Crystal record: MnS2O6F2 (P-3)

The starting structure is a guess, made by putting other elements into another crystal's structure, and relaxing or resizing it with learned potentials.

Method
Our DFT code relaxed the cell in r2SCAN+D3(BJ), with our DFT code's soft PAW datasets, plane waves to 500 eV, Gaussian smearing of 0.02 eV. That geometry also served for the hybrid HSE06+D3(BJ) (our DFT code).

Computing times, on virtual CPUs of a shared AMD EPYC server
Method | k-points | One run
r2SCAN+D3(BJ) (our DFT code) | 6×6×4 | 58 s on 1 CPU
r2SCAN+D3(BJ) (VASP) | 6×6×4 | not given
r2SCAN+rVV10 (our DFT code) | 6×6×4 | 40 s on 1 CPU
mTASK (VASP) | 6×6×4 | not given
HISS (our DFT code) | 4×4×3 | 68 s on 2 CPUs
HSE06+D3(BJ) (our DFT code) | 4×4×3 | 63 s on 2 CPUs
PBEsol+DMFT (w2dynamics) | 8×8×6 | not given
One run is the wall time to compute the 11-atom cell from scratch, at fixed geometry with those k-points, plus any analysis of its bands, orbitals and charges, which differs between methods. Semilocal runs correct the energies, forces and stresses of HISS (our DFT code) and HSE06+D3(BJ) (our DFT code) for a coarse k-mesh, and a single run's time leaves them out. DMFT's k-points and times are for primitive cells, which can have fewer atoms, and one run covers its bands and all the iterations of its loop.

The formation energy's elemental references include antiferromagnetic fcc Mn and the S8 molecule. The HSE06+D3(BJ) k-mesh is coarse, which can put its gap about 0.05 eV off. Bulk MnS2O6F2 was computed with parallel spins. At its relaxed geometry under rVV10, the lower of two antiparallel starts ends within 15 meV per magnetic atom, so the true order is left open.

Structure
data_MnS2O6F2
_symmetry_space_group_name_H-M 'P-3'
_symmetry_Int_Tables_number 147
_cell_length_a 5.128
_cell_length_b 5.128
_cell_length_c 6.686
_cell_angle_alpha 90
_cell_angle_beta 90
_cell_angle_gamma 120
loop_
_atom_site_label
_atom_site_fract_x
_atom_site_fract_y
_atom_site_fract_z
O1 0.0818 0.3746 0.187
F1 0.3333 0.6667 0.4711
S1 0.3333 0.6667 0.238
Mn1 0 0 0

Properties
Band gap (eV): r2SCAN+D3(BJ) gives 4.22, HSE06+D3(BJ) gives 6.17
Formation energy (eV/atom): r2SCAN+D3(BJ) gives −1.790
Spin moment per atom (μB): r2SCAN+D3(BJ) gives 0.45, HSE06+D3(BJ) gives 0.45
Volume per atom (Å³): r2SCAN+D3(BJ) gives 13.84

In r2SCAN+D3(BJ) the valence edge is mainly Mn d and O p; the conduction edge is mainly Mn d. The machine-learned potential MACE-MPA-0+D3(BJ) disagrees on the volume per atom, giving 15.78 Å³. Local-orbital LDA+U in the program SIESTA disagrees on the volume per atom, giving 12.56 Å³. Dynamical mean-field theory (PBEsol+DMFT in w2dynamics; U = 6.8 eV and J = 0.76 eV on Mn d; a static U of 12 eV on F p and 8 eV on O p and 3 eV on S p) describes the paramagnet at 600 K. Such results depend on U and J, and a gap is typically 0.6 eV off. The paramagnet is an insulator, whose states are 72% Mn d just below the gap and 2% just above. It has a gap of about 5.9 eV and unscreened d moments of up to 4.9 μB.

Stability
At 0 K, rVV10 in our DFT code finds no imaginary vibration at the zone centre.